Relaxed structures from a DFT study of interstitial Ni at the P core of the 30° Shockley partial in GaP (F-43m)

They can include metastable forms and reference structures, such as a clean host or a free molecule. Learned potentials proposed many of the starting structures, and made any amorphous part.

The defect in the perfect supercell (Ga288NiP288), relaxed in r2SCAN:
577
Lattice="20.0321 -18.8864 0 20.0321 18.8864 0 0 0 15.4207" pbc="T T T"
Ga 20.033 -18.88 0
P 20.03 -16.52 0
Ga 22.256 -15.735 0
P 15.577 -13.375 0
P 22.254 -13.374 0
Ga 17.803 -12.588 0
Ga 24.479 -12.588 0
P 11.127 -10.227 0
P 17.803 -10.227 0
P 24.478 -10.228 0
Ga 13.353 -9.44 0
Ga 20.028 -9.44 0
Ga 26.704 -9.441 -0.001
P 13.353 -7.079 0
P 20.027 -7.08 0
P 26.695 -7.08 0.002
Ga 8.903 -6.292 0
Ga 15.578 -6.292 0
Ga 22.252 -6.292 0.001
Ga 28.915 -6.29 0.002
P 8.902 -3.932 0
P 15.579 -3.931 0
P 22.255 -3.931 0
P 28.932 -3.93 0
P 35.621 -3.919 0.002
Ga 4.452 -3.145 0
Ga 11.128 -3.145 0
Ga 17.804 -3.145 0
Ga 24.48 -3.144 0
Ga 31.159 -3.141 0.002
P 4.45 -0.784 0
P 11.127 -0.784 0
P 17.805 -0.784 0
P 24.481 -0.784 0
P 31.158 -0.781 0.001
P 37.84 -0.778 0.001
Ga 6.675 0.001 0
Ga 13.353 0.003 0
Ga 20.03 0.003 0
Ga 26.707 0.004 0
Ga 33.385 0.004 0
P 6.672 2.361 0
P 13.353 2.364 0
P 20.03 2.364 0
P 26.707 2.364 0
P 33.384 2.364 0
Ga 8.897 3.146 0.001
Ga 15.58 3.15 0.001
Ga 22.256 3.151 0
Ga 28.933 3.152 0
Ga 35.61 3.151 0
P 8.891 5.505 0.001
P 15.578 5.511 0
P 22.257 5.512 0
P 28.933 5.512 0
Ga 11.114 6.288 0.006
Ga 17.806 6.298 0
Ga 24.482 6.299 0
Ga 31.159 6.299 0
P 11.105 8.645 0.011
P 17.82 8.659 0.007
P 24.485 8.659 0.001
Ga 13.325 9.408 0.046
Ga 20.042 9.448 0.004
Ga 26.71 9.447 0
P 13.37 11.831 0.029
P 20.036 11.808 0.001
P 26.709 11.807 0
Ga 15.595 12.61 0.016
Ga 22.261 12.595 0
P 22.259 14.956 0.001
Ga 17.813 15.749 0.001
Ga 18.916 -15.735 1.928
P 18.915 -13.375 1.928
P 25.59 -13.377 1.929
Ga 14.465 -12.588 1.928
Ga 21.141 -12.588 1.928
P 14.465 -10.227 1.928
P 21.14 -10.227 1.928
P 27.808 -10.23 1.931
Ga 10.015 -9.44 1.928
Ga 16.69 -9.44 1.928
Ga 23.366 -9.44 1.928
Ga 30.032 -9.448 1.935
P 10.015 -7.079 1.928
P 16.69 -7.079 1.928
P 23.363 -7.08 1.929
P 30.028 -7.086 1.926
Ga 12.24 -6.292 1.928
Ga 18.915 -6.292 1.928
Ga 25.587 -6.292 1.93
Ga 32.244 -6.294 1.939
P 5.564 -3.931 1.928
P 12.241 -3.932 1.928
P 18.917 -3.932 1.928
P 25.593 -3.931 1.928
P 32.271 -3.932 1.928
Ga 7.79 -3.145 1.928
Ga 14.466 -3.145 1.928
Ga 21.142 -3.144 1.928
Ga 27.819 -3.144 1.928
Ga 34.498 -3.144 1.928
P 1.112 -0.783 1.928
P 7.789 -0.784 1.928
P 14.466 -0.784 1.928
P 21.143 -0.784 1.928
P 27.82 -0.783 1.928
P 34.497 -0.783 1.928
Ga 3.337 0.003 1.928
Ga 10.015 0.003 1.928
Ga 16.692 0.002 1.928
Ga 23.368 0.003 1.928
Ga 30.045 0.005 1.929
Ga 36.723 0.004 1.928
P 3.335 2.364 1.928
P 10.014 2.363 1.928
P 16.692 2.362 1.928
P 23.369 2.364 1.928
P 30.045 2.365 1.928
P 36.722 2.364 1.928
Ga 5.561 3.149 1.928
Ga 12.24 3.15 1.928
Ga 18.918 3.15 1.928
Ga 25.595 3.151 1.928
Ga 32.271 3.151 1.928
P 12.24 5.511 1.929
P 18.918 5.511 1.928
P 25.595 5.512 1.928
P 32.271 5.512 1.928
Ga 7.782 6.296 1.93
Ga 14.468 6.296 1.929
Ga 21.144 6.298 1.928
Ga 27.821 6.299 1.928
P 14.478 8.657 1.938
P 21.15 8.659 1.931
P 27.822 8.66 1.928
Ga 23.374 9.447 1.929
Ga 16.703 9.451 1.926
P 16.706 11.809 1.935
P 23.373 11.807 1.929
Ga 18.929 12.596 1.931
Ga 25.597 12.594 1.928
P 18.922 14.957 1.929
Ga 21.146 15.743 1.929
Ga 20.03 -18.883 3.855
P 20.029 -16.523 3.856
Ga 22.255 -15.736 3.856
P 15.577 -13.375 3.855
P 22.253 -13.375 3.856
Ga 17.802 -12.588 3.855
Ga 24.478 -12.588 3.856
P 11.128 -10.227 3.855
P 17.802 -10.227 3.855
P 24.476 -10.228 3.857
Ga 13.353 -9.44 3.855
Ga 20.027 -9.44 3.855
Ga 26.7 -9.441 3.858
P 13.353 -7.079 3.855
P 20.027 -7.079 3.856
P 26.702 -7.08 3.857
Ga 8.903 -6.292 3.855
Ga 15.578 -6.292 3.855
Ga 22.251 -6.292 3.856
Ga 28.927 -6.292 3.858
P 8.903 -3.932 3.855
P 15.579 -3.932 3.855
P 22.255 -3.931 3.855
P 28.933 -3.931 3.855
P 35.611 -3.931 3.855
Ga 4.452 -3.144 3.856
Ga 11.128 -3.145 3.855
Ga 17.804 -3.145 3.855
Ga 24.48 -3.144 3.855
Ga 31.159 -3.143 3.856
P 4.45 -0.784 3.856
P 11.128 -0.784 3.855
P 17.805 -0.785 3.855
P 24.481 -0.784 3.855
P 31.158 -0.782 3.856
P 37.836 -0.784 3.855
Ga 6.676 0.003 3.856
Ga 13.353 0.002 3.855
Ga 20.03 0.003 3.855
Ga 26.707 0.004 3.856
Ga 33.384 0.004 3.856
P 6.675 2.364 3.855
P 13.353 2.363 3.856
P 20.031 2.363 3.856
P 26.707 2.364 3.855
P 33.384 2.365 3.856
Ga 15.579 3.149 3.856
Ga 8.901 3.15 3.855
Ga 22.256 3.15 3.855
Ga 28.933 3.152 3.855
Ga 35.61 3.151 3.855
P 8.9 5.511 3.856
P 15.58 5.509 3.857
P 22.257 5.511 3.855
P 28.933 5.512 3.855
Ga 11.126 6.298 3.856
Ga 17.805 6.298 3.855
Ga 24.483 6.298 3.855
Ga 31.159 6.299 3.855
P 11.127 8.659 3.856
P 17.808 8.659 3.856
P 24.486 8.659 3.856
Ga 13.354 9.447 3.857
Ga 20.034 9.446 3.856
Ga 26.71 9.447 3.856
P 13.352 11.807 3.854
P 20.037 11.807 3.859
P 26.711 11.807 3.855
Ga 15.579 12.595 3.855
Ga 22.262 12.594 3.857
P 22.259 14.955 3.856
Ga 17.806 15.742 3.855
Ga 18.916 -15.736 5.783
P 18.915 -13.375 5.783
P 25.593 -13.375 5.783
Ga 14.465 -12.588 5.783
Ga 21.14 -12.588 5.783
P 14.465 -10.227 5.783
P 21.138 -10.227 5.783
P 27.818 -10.227 5.783
Ga 10.016 -9.44 5.783
Ga 16.69 -9.44 5.783
Ga 23.363 -9.44 5.783
Ga 30.045 -9.44 5.783
P 10.016 -7.079 5.783
P 16.69 -7.079 5.783
P 23.364 -7.079 5.783
P 30.046 -7.079 5.783
Ga 12.24 -6.292 5.783
Ga 18.915 -6.292 5.783
Ga 25.589 -6.292 5.783
Ga 32.274 -6.292 5.783
P 5.565 -3.931 5.783
P 12.241 -3.932 5.783
P 18.917 -3.932 5.783
P 25.593 -3.931 5.783
P 32.271 -3.931 5.783
Ga 7.79 -3.144 5.783
Ga 14.466 -3.145 5.783
Ga 21.142 -3.144 5.783
Ga 27.819 -3.144 5.783
Ga 34.498 -3.144 5.783
P 1.111 -0.784 5.783
P 7.789 -0.784 5.783
P 14.466 -0.784 5.783
P 21.143 -0.784 5.783
P 27.819 -0.784 5.783
P 34.497 -0.784 5.783
Ga 3.337 0.003 5.783
Ga 10.015 0.003 5.783
Ga 16.692 0.002 5.783
Ga 23.368 0.003 5.783
Ga 30.045 0.005 5.783
Ga 36.723 0.003 5.783
P 3.336 2.364 5.783
P 10.014 2.364 5.783
P 16.693 2.362 5.783
P 23.369 2.364 5.783
P 30.045 2.365 5.783
P 36.722 2.364 5.783
Ga 5.562 3.151 5.783
Ga 12.24 3.15 5.783
Ga 18.918 3.15 5.783
Ga 25.595 3.151 5.783
Ga 32.271 3.151 5.783
P 12.24 5.511 5.783
P 18.918 5.511 5.783
P 25.595 5.511 5.783
P 32.271 5.512 5.783
Ga 7.787 6.298 5.783
Ga 14.466 6.297 5.783
Ga 21.144 6.298 5.783
Ga 27.821 6.299 5.783
P 14.466 8.658 5.783
P 21.147 8.659 5.783
P 27.823 8.659 5.783
Ga 16.693 9.446 5.783
Ga 23.372 9.446 5.783
P 16.691 11.807 5.783
P 23.375 11.807 5.783
Ga 18.919 12.594 5.783
Ga 25.599 12.594 5.783
P 18.918 14.955 5.783
Ga 21.145 15.742 5.783
Ga 20.03 -18.883 7.71
P 20.029 -16.523 7.71
Ga 22.255 -15.736 7.71
P 15.577 -13.375 7.71
P 22.253 -13.375 7.71
Ga 17.802 -12.588 7.711
Ga 24.478 -12.588 7.71
P 11.128 -10.227 7.711
P 17.802 -10.227 7.711
P 24.476 -10.228 7.709
Ga 13.353 -9.44 7.711
Ga 20.027 -9.44 7.711
Ga 26.7 -9.441 7.708
P 13.353 -7.079 7.711
P 20.027 -7.079 7.71
P 26.702 -7.08 7.709
Ga 8.903 -6.292 7.711
Ga 15.578 -6.292 7.711
Ga 22.251 -6.292 7.71
Ga 28.927 -6.292 7.707
P 8.903 -3.932 7.71
P 15.579 -3.932 7.711
P 22.255 -3.931 7.71
P 28.933 -3.931 7.71
P 35.611 -3.931 7.71
Ga 4.452 -3.144 7.71
Ga 11.128 -3.145 7.71
Ga 17.804 -3.145 7.711
Ga 24.48 -3.144 7.71
Ga 31.159 -3.143 7.71
P 4.45 -0.784 7.71
P 11.128 -0.784 7.71
P 17.805 -0.785 7.71
P 24.481 -0.784 7.711
P 31.158 -0.782 7.71
P 37.836 -0.784 7.71
Ga 6.676 0.003 7.71
Ga 13.353 0.002 7.71
Ga 20.03 0.003 7.71
Ga 26.707 0.004 7.71
Ga 33.384 0.004 7.71
P 6.675 2.364 7.71
P 13.353 2.363 7.71
P 20.031 2.363 7.71
P 26.707 2.364 7.71
P 33.384 2.365 7.71
Ga 15.579 3.149 7.71
Ga 8.901 3.15 7.71
Ga 22.256 3.15 7.71
Ga 28.933 3.152 7.71
Ga 35.61 3.151 7.71
P 8.9 5.511 7.71
P 15.58 5.509 7.709
P 22.257 5.511 7.71
P 28.933 5.512 7.711
Ga 11.126 6.298 7.71
Ga 17.805 6.298 7.71
Ga 24.483 6.298 7.71
Ga 31.159 6.299 7.711
P 11.127 8.659 7.71
P 17.808 8.659 7.71
P 24.486 8.659 7.71
Ga 13.354 9.447 7.709
Ga 20.034 9.446 7.71
Ga 26.71 9.447 7.71
P 13.352 11.807 7.712
P 20.037 11.807 7.707
P 26.711 11.807 7.711
Ga 15.579 12.595 7.711
Ga 22.262 12.594 7.709
P 22.259 14.955 7.71
Ga 17.806 15.742 7.711
Ga 18.916 -15.735 9.638
P 18.915 -13.375 9.638
P 25.59 -13.377 9.637
Ga 14.465 -12.588 9.638
Ga 21.141 -12.588 9.638
P 14.465 -10.227 9.638
P 21.14 -10.227 9.638
P 27.808 -10.23 9.635
Ga 10.015 -9.44 9.638
Ga 16.69 -9.44 9.638
Ga 23.366 -9.44 9.638
Ga 30.032 -9.448 9.631
P 10.015 -7.079 9.638
P 16.69 -7.079 9.638
P 23.363 -7.08 9.637
P 30.028 -7.086 9.64
Ga 12.24 -6.292 9.638
Ga 18.915 -6.292 9.638
Ga 25.587 -6.292 9.636
Ga 32.244 -6.294 9.627
P 5.564 -3.931 9.638
P 12.241 -3.932 9.638
P 18.917 -3.932 9.638
P 25.593 -3.931 9.638
P 32.271 -3.932 9.638
Ga 7.79 -3.145 9.638
Ga 14.466 -3.145 9.638
Ga 21.142 -3.144 9.638
Ga 27.819 -3.144 9.638
Ga 34.498 -3.144 9.638
P 1.112 -0.783 9.638
P 7.789 -0.784 9.638
P 14.466 -0.784 9.638
P 21.143 -0.784 9.638
P 27.82 -0.783 9.638
P 34.497 -0.783 9.637
Ga 3.337 0.003 9.638
Ga 10.015 0.003 9.638
Ga 16.692 0.002 9.638
Ga 23.368 0.003 9.638
Ga 30.045 0.005 9.637
Ga 36.723 0.004 9.638
P 3.335 2.364 9.638
P 10.014 2.363 9.638
P 16.692 2.362 9.637
P 23.369 2.364 9.638
P 30.045 2.365 9.638
P 36.722 2.364 9.638
Ga 5.561 3.149 9.638
Ga 12.24 3.15 9.638
Ga 18.918 3.15 9.638
Ga 25.595 3.151 9.638
Ga 32.271 3.151 9.638
P 12.24 5.511 9.637
P 18.918 5.511 9.638
P 25.595 5.512 9.638
P 32.271 5.512 9.638
Ga 7.782 6.296 9.636
Ga 14.468 6.296 9.637
Ga 21.144 6.298 9.638
Ga 27.821 6.299 9.638
P 14.478 8.657 9.628
P 21.15 8.659 9.635
P 27.822 8.66 9.638
Ga 23.374 9.447 9.636
Ga 16.703 9.451 9.639
P 16.706 11.809 9.63
P 23.373 11.807 9.637
Ga 18.929 12.596 9.635
Ga 25.597 12.594 9.638
P 18.922 14.957 9.637
Ga 21.146 15.743 9.637
Ga 13.325 9.408 11.52
P 13.37 11.831 11.537
Ga 15.595 12.609 11.55
Ga 20.033 -18.88 11.566
P 20.03 -16.52 11.566
Ga 22.256 -15.735 11.566
P 15.577 -13.375 11.566
P 22.254 -13.374 11.566
Ga 17.803 -12.588 11.566
Ga 24.479 -12.588 11.566
P 11.127 -10.227 11.566
P 17.803 -10.227 11.566
P 24.478 -10.228 11.566
Ga 13.353 -9.44 11.566
Ga 20.028 -9.44 11.566
Ga 26.704 -9.441 11.567
P 13.353 -7.079 11.566
P 20.027 -7.08 11.566
P 26.695 -7.08 11.564
Ga 8.903 -6.292 11.566
Ga 15.578 -6.292 11.566
Ga 22.252 -6.292 11.565
Ga 28.915 -6.29 11.564
P 8.902 -3.932 11.566
P 15.579 -3.931 11.566
P 22.255 -3.931 11.566
P 28.932 -3.93 11.566
P 35.621 -3.919 11.564
Ga 4.452 -3.145 11.566
Ga 11.128 -3.145 11.566
Ga 17.804 -3.145 11.566
Ga 24.48 -3.144 11.566
Ga 31.159 -3.141 11.564
P 4.45 -0.784 11.566
P 11.127 -0.784 11.566
P 17.805 -0.784 11.566
P 24.481 -0.784 11.566
P 31.158 -0.781 11.565
P 37.84 -0.778 11.565
Ga 6.675 0.001 11.566
Ga 13.353 0.003 11.566
Ga 20.03 0.003 11.566
Ga 26.707 0.004 11.566
Ga 33.385 0.004 11.565
P 6.672 2.361 11.566
P 13.353 2.364 11.566
P 20.03 2.364 11.566
P 26.707 2.364 11.566
P 33.384 2.364 11.566
Ga 8.897 3.146 11.565
Ga 15.58 3.15 11.565
Ga 22.256 3.151 11.566
Ga 28.933 3.152 11.566
Ga 35.61 3.151 11.566
P 8.891 5.505 11.565
P 15.578 5.511 11.566
P 22.257 5.512 11.566
P 28.933 5.512 11.566
Ga 11.114 6.288 11.56
Ga 17.805 6.298 11.566
Ga 24.482 6.299 11.566
Ga 31.159 6.299 11.566
P 11.105 8.645 11.555
P 17.82 8.659 11.559
P 24.485 8.659 11.565
Ga 20.042 9.448 11.562
Ga 26.71 9.447 11.566
P 20.036 11.808 11.565
P 26.709 11.807 11.566
Ga 22.261 12.595 11.566
P 22.259 14.956 11.565
Ga 17.813 15.749 11.565
Ga 18.917 -15.734 13.493
P 18.916 -13.374 13.493
P 25.592 -13.375 13.493
Ga 14.465 -12.588 13.493
Ga 21.141 -12.588 13.493
P 14.465 -10.227 13.493
P 21.14 -10.227 13.493
P 27.823 -10.226 13.493
Ga 10.015 -9.44 13.493
Ga 16.69 -9.44 13.493
Ga 23.365 -9.44 13.493
P 10.015 -7.079 13.493
P 16.69 -7.079 13.493
P 23.363 -7.08 13.493
P 30.018 -7.075 13.493
Ga 12.24 -6.292 13.493
Ga 18.916 -6.292 13.493
Ga 25.587 -6.292 13.493
Ga 32.217 -6.255 13.493
P 5.564 -3.932 13.493
P 12.24 -3.931 13.493
P 18.917 -3.932 13.493
P 25.593 -3.931 13.493
P 32.278 -3.916 13.493
Ga 7.789 -3.145 13.493
Ga 14.466 -3.144 13.493
Ga 21.142 -3.144 13.493
Ga 27.819 -3.144 13.493
Ga 34.509 -3.142 13.493
P 1.113 -0.782 13.493
P 7.788 -0.785 13.493
P 14.466 -0.784 13.493
P 21.143 -0.784 13.493
P 27.819 -0.783 13.493
P 34.499 -0.781 13.493
Ga 3.338 0.004 13.493
Ga 10.013 0.001 13.493
Ga 16.692 0.003 13.493
Ga 23.368 0.003 13.493
Ga 30.045 0.005 13.493
Ga 36.725 0.005 13.493
P 3.336 2.365 13.493
P 10.011 2.361 13.493
P 16.692 2.363 13.493
P 23.369 2.364 13.493
P 30.045 2.365 13.493
P 36.723 2.366 13.493
Ga 12.237 3.146 13.493
Ga 5.561 3.151 13.493
Ga 18.918 3.151 13.493
Ga 25.594 3.151 13.493
Ga 32.271 3.151 13.493
P 12.222 5.507 13.493
P 18.919 5.512 13.493
P 25.595 5.512 13.493
P 32.271 5.512 13.493
Ga 7.785 6.299 13.493
Ga 14.445 6.277 13.493
Ga 21.145 6.299 13.493
Ga 27.82 6.299 13.493
P 14.5 8.636 13.493
P 21.148 8.66 13.493
P 27.822 8.66 13.493
Ga 10.022 9.449 13.493
Ga 16.717 9.436 13.493
Ga 23.373 9.447 13.493
Ni 13.745 10.766 13.493
P 16.692 11.807 13.493
P 23.373 11.807 13.493
Ga 18.921 12.595 13.493
Ga 25.597 12.594 13.493
P 18.922 14.958 13.493
Ga 21.147 15.743 13.493
